Relaxed structures: Sr2AlTaO6

In Sr2AlTaO6, one Sr atom in 8 was replaced by Ag, Hf or Bi. All runs used one cell of 40 atoms, in which the atoms and the lattice relaxed.

Sr2AlTaO6 (Fm-3m), relaxed in r2SCANh:
{"group": "Fm-3m", "cell": {"a": 7.769}, "sites": [["Al", "4a", 0, 0, 0], ["O", "24e", 0, 0, 0.2458], ["Sr", "8c", 0.25, 0.25, 0.25], ["Ta", "4b", 0, 0, 0.5]]}

Ag substituting for Sr in Sr2AlTaO6 (Fm-3m), 1 in 8, relaxed in r2SCAN:
{"group": "P-43m", "cell": {"a": 7.777}, "sites": [["Ag", "1a", 0, 0, 0], ["Al", "4e", 0.2503, 0.2503, 0.2503], ["O", "12i", 0.0055, 0.2536, 0.2536], ["O", "12i", 0.2503, 0.2503, 0.4964], ["Sr", "1b", 0.5, 0.5, 0.5], ["Sr", "3c", 0, 0.5, 0.5], ["Sr", "3d", 0, 0, 0.5], ["Ta", "4e", 0.2469, 0.2469, 0.7531]]}

Ag substituting for Sr in Sr2AlTaO6 (Fm-3m), 1 in 8, relaxed in PBEsol:
{"group": "P-43m", "cell": {"a": 7.759}, "sites": [["Ag", "1a", 0, 0, 0], ["Al", "4e", 0.2504, 0.2504, 0.2504], ["O", "12i", 0.0058, 0.2539, 0.2539], ["O", "12i", 0.2505, 0.2505, 0.4965], ["Sr", "1b", 0.5, 0.5, 0.5], ["Sr", "3c", 0, 0.5, 0.5], ["Sr", "3d", 0, 0, 0.5], ["Ta", "4e", 0.2468, 0.2468, 0.7532]]}

Ag substituting for Sr in Sr2AlTaO6 (Fm-3m), 1 in 8, relaxed in r2SCAN+rVV10:
{"group": "P-43m", "cell": {"a": 7.756}, "sites": [["Ag", "1a", 0, 0, 0], ["Al", "4e", 0.2503, 0.2503, 0.2503], ["O", "12i", 0.0058, 0.2535, 0.2535], ["O", "12i", 0.2503, 0.2503, 0.4963], ["Sr", "1b", 0.5, 0.5, 0.5], ["Sr", "3c", 0, 0.5, 0.5], ["Sr", "3d", 0, 0, 0.5], ["Ta", "4e", 0.2468, 0.2468, 0.7532]]}

Hf substituting for Sr in Sr2AlTaO6 (Fm-3m), 1 in 8, relaxed in r2SCAN:
40
Lattice="-7.8011 -0.0191 -0.0009 0.0009 0.0251 7.8172 0.0191 7.7474 0.0252" pbc="T T T"
Al -3.882 3.871 0.041
O -5.889 7.73 0.025
Ta -3.917 -0.009 0.066
O -1.925 0.128 0.081
O -2.014 3.71 0.145
O -4.171 1.977 0.292
O -0.045 5.881 0.328
Hf -6.289 2.117 1.194
O -7.62 0.422 1.916
Sr -2.042 1.93 2.032
O -3.938 4.029 1.976
Sr -5.846 5.826 2.001
Sr -1.986 5.792 2.037
O -3.865 7.554 2.045
O -7.64 3.533 2.079
O 0.01 5.81 3.652
Ta -7.756 0.02 3.917
O -1.948 0.019 3.855
O -3.882 1.895 3.851
Ta -3.91 3.858 3.925
O -1.896 3.868 3.876
Al -3.876 7.744 3.946
Al -7.773 3.861 3.953
O -5.859 3.93 4.041
O -3.841 5.844 4.11
O -5.778 7.681 4.05
O -7.79 1.957 4.205
Sr -5.771 1.931 5.722
O -0.023 4.12 5.843
O -3.837 0.156 5.894
Sr -1.924 1.943 5.853
O -3.819 3.735 5.945
Sr -5.8 5.801 5.894
Sr -1.955 5.801 5.872
O -0.031 7.496 5.909
O -7.683 1.832 7.497
O -3.825 5.8 7.739
O -5.767 3.937 7.82
Ta -0.032 3.91 7.828
Al -0.02 7.716 7.798

Hf substituting for Sr in Sr2AlTaO6 (Fm-3m), 1 in 8, relaxed in PBEsol:
40
Lattice="-7.7918 -0.0154 -0.0038 0.0038 0.0208 7.7819 0.0154 7.7299 0.0208" pbc="T T T"
Al -3.879 3.868 0.038
Ta -0.035 3.877 0.014
Ta -3.917 0 0.07
O -1.921 0.121 0.095
O -2.009 3.721 0.16
O -4.152 1.982 0.326
O -0.033 5.863 0.34
Hf -6.255 2.072 1.163
O -7.595 0.428 1.901
Sr -2.028 1.929 2.019
O -3.942 4.065 1.96
Sr -5.848 5.804 1.992
Sr -1.996 5.783 2.023
O -3.877 7.504 2.036
O -7.601 3.499 2.056
O -0.007 5.792 3.609
O -1.947 0.032 3.826
O -3.899 1.893 3.792
O -1.892 3.845 3.836
Ta -7.749 0.017 3.897
Al -7.763 3.854 3.926
Ta -3.904 3.852 3.904
Al -3.874 7.726 3.93
O -5.853 3.946 4.044
O -5.776 7.649 4.038
O -3.822 5.832 4.125
O -7.772 1.954 4.199
Sr -5.759 1.93 5.684
Sr -1.913 1.938 5.824
O -0.044 4.129 5.819
O -3.823 0.193 5.866
O -3.793 3.692 5.915
Sr -5.799 5.789 5.866
Sr -1.96 5.785 5.851
O -0.048 7.457 5.88
O -7.679 1.841 7.45
O -3.838 5.785 7.665
O -5.906 0.035 7.764
O -5.766 3.893 7.758
Al -0.029 7.694 7.761

Hf substituting for Sr in Sr2AlTaO6 (Fm-3m), 1 in 8, relaxed in r2SCAN+rVV10:
40
Lattice="-7.7835 -0.0178 0.0021 -0.0021 0.0243 7.7906 0.0177 7.7275 0.0243" pbc="T T T"
Al -3.874 3.861 0.041
Ta -0.031 3.873 0.013
O -5.876 7.707 0.026
Ta -3.907 -0.008 0.066
O -1.918 0.132 0.081
O -2.01 3.698 0.142
O -4.163 1.974 0.295
O -0.048 5.866 0.328
Hf -6.267 2.113 1.205
O -7.603 0.422 1.909
Sr -2.036 1.926 2.025
O -3.932 4.021 1.965
Sr -5.834 5.812 1.997
Sr -1.984 5.775 2.029
O -3.857 7.53 2.04
O -7.63 3.528 2.077
O 0.004 5.793 3.639
O -1.947 0.02 3.843
O -3.882 1.888 3.829
Ta -7.741 0.02 3.906
Ta -3.905 3.848 3.912
Al -7.76 3.854 3.942
O -1.895 3.856 3.865
Al -3.871 7.724 3.934
O -5.852 3.922 4.025
O -5.767 7.66 4.035
O -3.835 5.829 4.101
O -7.774 1.955 4.192
Sr -5.762 1.927 5.709
Sr -1.92 1.938 5.835
O -0.025 4.11 5.821
O -3.83 0.161 5.871
O -3.816 3.718 5.926
Sr -5.791 5.786 5.877
Sr -1.951 5.786 5.854
O -0.033 7.477 5.891
O -7.664 1.83 7.475
O -3.815 5.783 7.707
O -5.757 3.932 7.795
Al -0.022 7.698 7.775

Hf substituting for Sr in Sr2AlTaO6 (Fm-3m), 1 in 8, relaxed in r2SCANh:
40
Lattice="-7.7843 -0.019 0.0006 -0.0006 0.0263 7.8027 0.0189 7.7313 0.0263" pbc="T T T"
Al -3.873 3.861 0.042
Ta -0.032 3.873 0.013
O -5.872 7.706 0.033
O -1.923 0.132 0.076
O -2.01 3.698 0.143
Ta -3.887 7.721 0.09
O -4.164 1.969 0.286
O -0.049 5.87 0.325
Hf -6.279 2.123 1.2
O -7.609 0.421 1.914
Sr -2.042 1.927 2.03
O -3.929 4.013 1.974
Sr -5.833 5.815 1.998
Sr -1.98 5.778 2.035
O -3.852 7.544 2.041
O -7.63 3.532 2.08
O 0.011 5.801 3.65
Ta -7.74 0.022 3.91
O -1.943 0.017 3.852
O -3.87 1.892 3.851
Al -7.758 3.855 3.949
Ta -3.903 3.851 3.919
O -1.895 3.864 3.874
Al -3.868 7.728 3.94
O -5.847 3.918 4.031
O -5.767 7.669 4.039
O -3.836 5.831 4.099
O -7.776 1.953 4.195
Sr -5.761 1.927 5.714
Sr -1.921 1.941 5.844
O -0.021 4.11 5.831
O -3.833 0.151 5.884
O -3.817 3.733 5.935
Sr -5.789 5.788 5.884
Sr -1.948 5.789 5.862
O -0.027 7.486 5.897
O -7.663 1.828 7.485
O -3.814 5.791 7.732
O -5.755 3.934 7.812
Al -0.019 7.702 7.785

Hf substituting for Sr in Sr2AlTaO6 (Fm-3m), 1 in 8, relaxed in HSE06:
40
Lattice="-7.7929 -0.0189 -0.002 0.002 0.0267 7.8146 0.0189 7.7413 0.0267" pbc="T T T"
Al -3.877 3.866 0.043
Ta -0.034 3.877 0.014
O -5.878 7.723 0.031
O -1.929 0.132 0.078
Ta -3.892 7.731 0.089
O -2.013 3.706 0.151
O -4.165 1.969 0.296
O -0.047 5.878 0.33
Hf -6.286 2.117 1.185
O -7.615 0.426 1.919
Sr -2.044 1.93 2.033
O -3.936 4.029 1.981
Sr -5.844 5.82 1.998
Sr -1.984 5.787 2.04
O -3.859 7.548 2.042
O -7.624 3.529 2.078
O 0.011 5.813 3.648
Ta -7.748 0.022 3.913
O -1.942 0.022 3.854
O -3.876 1.899 3.852
Ta -3.904 3.859 3.925
O -1.896 3.866 3.872
Al -3.871 7.738 3.945
Al -7.763 3.859 3.953
O -5.848 3.93 4.046
O -5.774 7.677 4.048
O -3.833 5.839 4.113
O -7.78 1.953 4.207
Sr -5.763 1.93 5.714
Sr -1.919 1.945 5.849
O -0.028 4.124 5.841
O -3.835 0.16 5.896
O -3.811 3.733 5.941
Sr -5.796 5.794 5.889
Sr -1.948 5.794 5.87
O -0.03 7.49 5.903
O -7.672 1.833 7.49
O -3.824 5.802 7.737
O -5.76 3.927 7.817
Al -0.019 7.71 7.793

Bi substituting for Sr in Sr2AlTaO6 (Fm-3m), 1 in 8, spin-polarized, relaxed in r2SCAN:
40
Lattice="-7.7897 -0.0001 -0.0001 0.0001 0.0003 7.8153 0.0001 7.7896 0.0003" pbc="T T T"
O -1.977 3.91 0.14
O -3.884 5.817 0.145
O -0.016 5.871 0.131
O -1.923 7.776 0.137
O -7.623 0.166 1.91
Sr -1.948 1.949 1.95
O -4.074 3.716 1.909
O -4.07 0.182 1.991
Bi -5.836 1.953 1.951
O -7.619 3.732 1.991
Sr -5.845 5.845 1.95
Sr -1.947 5.846 1.951
O -1.924 3.911 3.761
O -0.017 5.817 3.769
O -3.884 5.871 3.756
O -1.977 7.777 3.764
Ta -7.782 0.012 3.923
Al -3.894 0 3.915
Ta -3.906 3.888 3.928
Al -0.005 3.9 3.915
O -3.832 1.916 4.088
O -0.067 1.984 4.076
O -5.878 3.962 4.083
O -5.81 7.727 4.081
O -0.132 4.019 5.831
O -3.769 7.657 5.831
Sr -5.847 1.948 5.858
Sr -1.948 1.949 5.858
O -3.767 4.032 5.885
Sr -5.847 5.846 5.858
Sr -1.946 5.848 5.858
O -0.13 7.669 5.885
O -0.069 1.915 7.64
O -3.832 1.983 7.628
O -5.811 3.961 7.632
O -5.879 7.727 7.635
Ta -3.907 0.011 7.789
Ta -7.782 3.887 7.791
Al -3.894 3.9 7.8
Al -0.005 7.789 7.801

Bi substituting for Sr in Sr2AlTaO6 (Fm-3m), 1 in 8, spin-polarized, relaxed in PBEsol:
40
Lattice="-7.7719 0 0.0001 -0.0001 0 7.7915 0 7.7719 0" pbc="T T T"
O -1.972 3.899 0.156
O -3.877 5.804 0.156
O -0.014 5.857 0.154
O -1.919 7.762 0.154
O -7.591 0.186 1.901
Bi -5.831 1.946 1.944
Sr -1.945 1.945 1.944
O -4.074 3.702 1.901
Sr -5.831 5.831 1.945
Sr -1.945 5.831 1.945
O -4.072 0.187 1.988
O -7.589 3.704 1.988
O -1.919 3.899 3.733
O -0.014 5.804 3.735
O -3.877 5.857 3.733
O -1.972 7.763 3.735
Ta -7.763 0.013 3.911
Ta -3.899 3.877 3.912
Al -0.006 3.892 3.904
Al -3.885 7.77 3.904
O -3.825 1.909 4.085
O -0.066 1.981 4.084
O -5.867 3.952 4.086
O -5.795 7.71 4.084
Sr -5.832 1.945 5.84
Sr -1.945 1.945 5.84
O -0.147 4.031 5.813
Sr -5.832 5.832 5.84
Sr -1.945 5.832 5.84
O -3.746 7.63 5.813
O -3.744 4.032 5.867
O -0.145 7.631 5.867
O -0.066 1.909 7.596
O -3.825 1.981 7.595
O -5.795 3.951 7.595
O -5.868 7.711 7.596
Ta -3.899 0.013 7.769
Ta -7.763 3.877 7.769
Al -3.885 3.892 7.776
Al -0.006 7.77 7.777

Bi substituting for Sr in Sr2AlTaO6 (Fm-3m), 1 in 8, spin-polarized, relaxed in r2SCAN+rVV10:
40
Lattice="-7.7696 0.0001 0 0 0.0001 7.7928 -0.0001 7.7705 0.0001" pbc="T T T"
O -1.973 3.9 0.142
O -3.873 5.801 0.142
O -0.015 5.858 0.138
O -1.916 7.758 0.135
O -7.603 0.174 1.902
Bi -5.827 1.946 1.944
Sr -1.944 1.945 1.945
O -4.063 3.711 1.903
Sr -5.831 5.83 1.946
Sr -1.943 5.831 1.947
O -4.055 0.176 1.987
O -7.598 3.717 1.987
O -1.917 3.901 3.747
O -3.873 5.858 3.747
O -0.018 5.802 3.751
O -1.974 7.759 3.754
Ta -7.763 0.012 3.912
Ta -3.897 3.878 3.915
Al -0.006 3.891 3.904
Al -3.884 7.769 3.904
O -3.822 1.909 4.074
O -0.068 1.981 4.071
O -5.866 3.954 4.074
O -5.794 7.707 4.068
Sr -5.831 1.945 5.84
Sr -1.946 1.944 5.841
O -0.136 4.017 5.812
Sr -5.831 5.834 5.84
Sr -1.944 5.83 5.842
O -3.761 7.64 5.812
O -3.755 4.019 5.87
O -0.128 7.644 5.87
O -0.067 1.909 7.611
O -3.822 1.98 7.608
O -5.794 3.952 7.609
O -5.865 7.707 7.614
Ta -3.896 0.01 7.769
Ta -7.762 3.878 7.769
Al -3.884 3.89 7.778
Al -0.005 7.769 7.778
